Relaxed structures from a DFT study of Si at the Σ5 (310)[001] symmetric tilt grain boundary in fcc Al

They can include metastable forms and reference structures, such as a clean host or a free molecule. Learned potentials proposed many of the starting structures, and made any amorphous part.

A bicrystal and its third vector (Al175Si), relaxed in r2SCAN:
176
Lattice="7.9893 6.3161 -0.0002 -7.9893 6.3161 -0.0003 0 -0.0011 28.495" pbc="T T T"
Al -2.986 2.942 0.001
Al 1.007 2.942 0.001
Al -4.986 7.201 0.004
Al -0.989 7.203 0.002
Al 3.007 7.201 0.004
Al -2.987 9.26 0
Al 1.008 9.26 0
Al -2.986 5.423 1.284
Al 1.007 5.423 1.283
Al 5.003 5.424 1.283
Al 1.008 11.74 1.283
Al -0.989 3.48 1.784
Al 3.005 3.482 1.782
Al -0.989 9.799 1.784
Al 3.006 9.798 1.782
Al 1.008 1.584 2.362
Al -2.988 7.899 2.361
Al 1.009 7.899 2.361
Al 5.002 7.9 2.362
Al -4.985 6.033 3.023
Al -0.989 6.034 3.025
Al 3.006 6.033 3.022
Al 7 6.035 3.022
Al -2.987 4.102 3.708
Al 1.008 4.102 3.707
Al 5.002 4.103 3.707
Al 1.009 10.419 3.707
Al -0.989 2.218 4.277
Al -4.985 8.534 4.276
Al -0.989 8.534 4.279
Al 3.006 8.534 4.276
Al -6.981 6.643 4.925
Al -2.987 6.644 4.927
Al 1.009 6.644 4.927
Al 5.003 6.643 4.926
Al -4.983 4.749 5.553
Al -0.989 4.748 5.557
Al 3.005 4.749 5.553
Al -0.989 11.067 5.554
Al -2.985 2.845 6.192
Al 1.006 2.845 6.192
Al -2.986 9.162 6.193
Al 1.008 9.162 6.193
Al -0.989 0.948 6.81
Al -4.984 7.264 6.809
Al -0.989 7.264 6.811
Al 3.006 7.264 6.809
Al -2.986 5.367 7.456
Al 1.008 5.368 7.455
Al 5.003 5.369 7.455
Al 1.009 11.685 7.455
Al -0.989 3.469 8.075
Al 3.003 3.47 8.071
Al -0.989 9.788 8.071
Al 3.008 9.787 8.071
Al 1.009 1.568 8.71
Al -2.986 7.88 8.716
Al 1.008 7.88 8.716
Al 5.003 7.884 8.71
Al -4.978 5.989 9.341
Al -0.989 5.988 9.344
Al 3.001 5.989 9.34
Al 7 5.988 9.335
Al -2.981 4.1 9.994
Al 1.003 4.101 9.994
Al 5.004 4.091 9.988
Al 1.008 10.407 9.988
Al -0.989 2.215 10.56
Al -4.981 8.527 10.554
Al -0.989 8.529 10.553
Al 3.003 8.527 10.555
Al -6.981 6.59 11.234
Al 5.003 6.59 11.234
Al -2.975 6.595 11.259
Al 0.997 6.595 11.26
Al -4.987 4.723 11.894
Al 3.01 4.723 11.894
Al -0.989 4.761 11.922
Al -0.989 11.035 11.895
Al -2.984 2.832 12.474
Al 1.007 2.832 12.474
Al -2.975 9.125 12.487
Al 0.998 9.125 12.487
Si -0.989 7.217 12.911
Al -0.989 0.883 12.973
Al -4.99 7.2 12.966
Al 3.013 7.2 12.967
Al -0.988 3.371 14.244
Al 3.011 3.361 14.245
Al -3.004 5.411 14.225
Al 1.027 5.41 14.228
Al -0.988 9.69 14.241
Al 3.002 9.677 14.245
Al 5.003 5.428 14.268
Al 1.01 11.744 14.267
Al -0.989 7.198 15.422
Al -0.989 0.892 15.532
Al -4.987 7.204 15.527
Al 3.01 7.204 15.528
Al -2.984 2.832 16.02
Al 1.007 2.832 16.02
Al -2.975 9.141 16.006
Al 0.998 9.141 16.006
Al -4.986 4.726 16.599
Al -0.989 4.743 16.579
Al 3.009 4.726 16.599
Al -0.989 11.05 16.601
Al -2.974 6.598 17.235
Al 0.996 6.598 17.235
Al -6.981 6.595 17.263
Al 5.004 6.596 17.263
Al -0.989 2.216 17.943
Al -4.982 8.528 17.939
Al -0.989 8.516 17.92
Al 3.004 8.528 17.94
Al -2.984 4.099 18.505
Al 1.007 4.099 18.505
Al 5.004 4.093 18.509
Al 1.008 10.409 18.508
Al -4.98 5.987 19.155
Al -0.989 5.986 19.151
Al 3.002 5.986 19.154
Al 7.001 5.986 19.16
Al 1.01 1.566 19.786
Al -2.986 7.879 19.78
Al 1.008 7.879 19.78
Al 5.002 7.882 19.786
Al -0.989 3.468 20.422
Al 3.004 3.468 20.424
Al -0.989 9.78 20.416
Al 3.008 9.784 20.424
Al -2.985 5.366 21.041
Al 1.008 5.366 21.041
Al 5.002 5.365 21.039
Al 1.009 11.681 21.039
Al -0.989 0.945 21.686
Al -4.984 7.26 21.684
Al -0.989 7.26 21.682
Al 3.006 7.26 21.684
Al -2.987 2.843 22.304
Al 1.009 2.843 22.304
Al -2.987 9.159 22.301
Al 1.009 9.159 22.301
Al -4.984 4.745 22.942
Al -0.989 4.745 22.944
Al 3.006 4.745 22.942
Al -0.989 11.062 22.941
Al -6.981 6.64 23.57
Al -2.987 6.64 23.57
Al 1.009 6.64 23.57
Al 5.003 6.64 23.57
Al -0.989 2.216 24.221
Al -4.984 8.532 24.218
Al -0.989 8.532 24.218
Al 3.005 8.532 24.218
Al -2.987 4.099 24.79
Al 1.009 4.099 24.79
Al 5.002 4.101 24.788
Al 1.009 10.417 24.788
Al -4.985 6.032 25.472
Al -0.989 6.032 25.474
Al 3.006 6.032 25.472
Al 7 6.032 25.472
Al 1.007 1.581 26.134
Al -2.987 7.898 26.133
Al 1.009 7.898 26.133
Al 5.003 7.897 26.134
Al -0.989 3.479 26.714
Al 3.005 3.48 26.714
Al -0.989 9.799 26.713
Al 3.006 9.796 26.714
Al -2.988 5.422 27.213
Al 1.01 5.422 27.213
Al 5.003 5.421 27.212
Al 1.008 11.737 27.212
Al -0.989 0.883 28.491

A bicrystal and its third vector (Al43Si), relaxed in r2SCAN:
44
Lattice="3.9947 0 -0.0005 0 6.3161 0.0009 -0.0038 0.004 28.3859" pbc="T T T"
Al 1.004 2.948 0.002
Al 1.003 5.433 1.285
Al 3.001 3.487 1.793
Al 1.003 1.596 2.363
Al 3 6.048 3.021
Al 1.003 4.116 3.708
Al 3 2.23 4.281
Al 1.002 0.34 4.928
Al 3 4.763 5.555
Al 1.002 2.863 6.193
Al 3 0.964 6.807
Al 1.002 5.382 7.455
Al 2.999 3.483 8.07
Al 1.002 1.576 8.718
Al 2.999 6.007 9.335
Al 1.002 4.111 9.986
Al 2.999 2.228 10.539
Al 1.002 0.283 11.255
Al 2.999 4.751 11.893
Al 1.001 2.82 12.457
Si 2.999 0.9 12.869
Al 2.997 3.353 14.183
Al 1 5.386 14.197
Al 2.996 0.883 15.37
Al 0.999 2.82 15.924
Al 2.996 4.739 16.5
Al 0.999 0.281 17.13
Al 2.996 2.203 17.832
Al 0.999 4.1 18.407
Al 2.996 5.988 19.049
Al 0.998 1.562 19.676
Al 2.996 3.463 20.31
Al 0.998 5.367 20.932
Al 2.995 0.945 21.58
Al 0.998 2.85 22.2
Al 2.995 4.748 22.841
Al 0.998 0.327 23.468
Al 2.995 2.221 24.111
Al 0.998 4.107 24.682
Al 2.995 6.04 25.367
Al 0.997 1.591 26.031
Al 2.994 3.485 26.603
Al 0.997 5.426 27.102
Al 2.998 0.899 28.377
